Relaxed structures from a DFT study of Mg at the Σ5 (210)[001] symmetric tilt grain boundary in bcc Mo

They can include metastable forms and reference structures, such as a clean host or a free molecule. Learned potentials proposed many of the starting structures, and made any amorphous part.

A bicrystal and its third vector (MgMo145), relaxed in r2SCAN:
146
Lattice="12.6031 0 0.0102 0 7.0453 0.0019 0.0212 0.0069 26.2168" pbc="T T T"
Mo 4.403 1.778 0.129
Mo 6.962 1.764 0.295
Mo 2.402 4.189 1.03
Mo 5.535 4.227 1.044
Mo 8.643 4.185 1.042
Mo 11.812 4.155 1.01
Mo 0.779 6.45 1.396
Mo 10.288 6.407 1.44
Mo 7.125 6.348 1.51
Mo 3.926 6.383 1.473
Mo 11.825 1.423 2.274
Mo 2.431 1.41 2.362
Mo 5.534 1.392 2.484
Mo 8.664 1.398 2.456
Mo 0.812 3.53 3.025
Mo 10.243 3.532 3.045
Mo 3.975 3.539 3.066
Mo 7.095 3.533 3.095
Mo 2.381 5.666 3.693
Mo 5.533 5.659 3.74
Mo 8.684 5.659 3.727
Mo 11.834 5.67 3.663
Mo 0.802 0.694 4.399
Mo 10.265 0.698 4.434
Mo 3.952 0.701 4.451
Mo 7.109 0.698 4.471
Mo 2.381 2.834 5.129
Mo 11.833 2.832 5.109
Mo 5.534 2.839 5.197
Mo 8.683 2.835 5.181
Mo 0.804 4.942 5.808
Mo 3.959 4.943 5.842
Mo 10.257 4.937 5.827
Mo 7.11 4.948 5.872
Mo 2.38 0.003 6.526
Mo 11.83 0.003 6.508
Mo 5.534 0.003 6.578
Mo 8.686 7.046 6.57
Mo 0.804 2.106 7.223
Mo 3.958 2.111 7.272
Mo 7.109 2.117 7.284
Mo 10.257 2.11 7.262
Mo 2.381 4.216 7.914
Mo 11.832 4.214 7.904
Mo 5.536 4.22 7.972
Mo 8.681 4.219 7.964
Mo 0.805 6.358 8.626
Mo 3.96 6.356 8.66
Mo 7.109 6.368 8.721
Mo 10.256 6.353 8.65
Mo 2.373 1.387 9.368
Mo 5.517 1.393 9.429
Mo 8.701 1.393 9.423
Mo 11.84 1.387 9.362
Mo 0.806 3.519 10
Mo 3.93 3.521 10.04
Mo 10.286 3.52 10.032
Mo 7.108 3.517 10.082
Mo 2.362 5.658 10.635
Mo 11.852 5.658 10.63
Mo 5.424 5.609 10.746
Mo 8.793 5.61 10.742
Mo 0.802 0.71 11.585
Mo 4.011 0.66 11.641
Mo 10.204 0.663 11.632
Mg 7.108 0.604 11.937
Mo 2.355 2.834 12.058
Mo 11.859 2.837 12.056
Mo 5.477 2.963 12.102
Mo 8.736 2.964 12.099
Mo 0.807 5.265 12.792
Mo 3.308 5.297 13.055
Mo 10.913 5.306 13.053
Mo 5.792 5.266 13.311
Mo 8.427 5.263 13.308
Mo 0.805 2.89 14.119
Mo 7.107 2.836 14.165
Mo 3.984 2.86 14.162
Mo 10.229 2.86 14.157
Mo 2.343 0.619 14.532
Mo 11.876 0.621 14.525
Mo 5.483 0.71 14.691
Mo 8.735 0.709 14.686
Mo 0.806 5.63 15.369
Mo 3.988 5.66 15.53
Mo 10.227 5.66 15.527
Mo 7.107 5.709 15.583
Mo 2.391 3.53 16.149
Mo 11.824 3.531 16.144
Mo 5.551 3.548 16.202
Mo 8.664 3.548 16.198
Mo 0.807 1.39 16.775
Mo 3.961 1.405 16.836
Mo 10.253 1.406 16.828
Mo 7.107 1.421 16.88
Mo 2.377 6.367 17.532
Mo 11.841 6.368 17.525
Mo 5.532 6.364 17.591
Mo 8.682 6.365 17.585
Mo 0.808 4.234 18.224
Mo 3.956 4.232 18.28
Mo 7.106 4.234 18.318
Mo 10.26 4.232 18.27
Mo 2.381 2.13 18.942
Mo 11.838 2.128 18.934
Mo 5.531 2.126 18.98
Mo 8.683 2.125 18.975
Mo 0.81 0.019 19.626
Mo 3.955 0.02 19.674
Mo 7.105 0.018 19.71
Mo 10.259 0.019 19.659
Mo 2.383 4.961 20.365
Mo 5.533 4.954 20.407
Mo 8.682 4.955 20.4
Mo 11.837 4.96 20.354
Mo 10.26 2.85 21.05
Mo 0.808 2.855 21.013
Mo 7.106 2.85 21.11
Mo 3.956 2.851 21.074
Mo 11.836 0.714 21.749
Mo 2.388 0.716 21.765
Mo 5.533 0.714 21.815
Mo 8.674 0.71 21.8
Mo 0.809 5.675 22.47
Mo 3.956 5.684 22.513
Mo 10.258 5.675 22.496
Mo 7.104 5.685 22.558
Mo 11.848 3.548 23.126
Mo 2.365 3.557 23.144
Mo 5.527 3.548 23.191
Mo 8.699 3.547 23.18
Mo 0.805 1.407 23.729
Mo 3.906 1.427 23.846
Mo 10.281 1.413 23.767
Mo 7.118 1.44 23.942
Mo 2.414 6.396 24.74
Mo 11.818 6.368 24.71
Mo 8.653 6.422 24.794
Mo 5.559 6.46 24.817
Mo 0.806 4.242 25.169
Mo 3.937 4.209 25.18
Mo 7.131 4.167 25.209
Mo 10.302 4.202 25.18
Mo 11.979 1.782 25.927
Mo 1.942 1.782 26.083
Mo 9.467 1.699 26.216
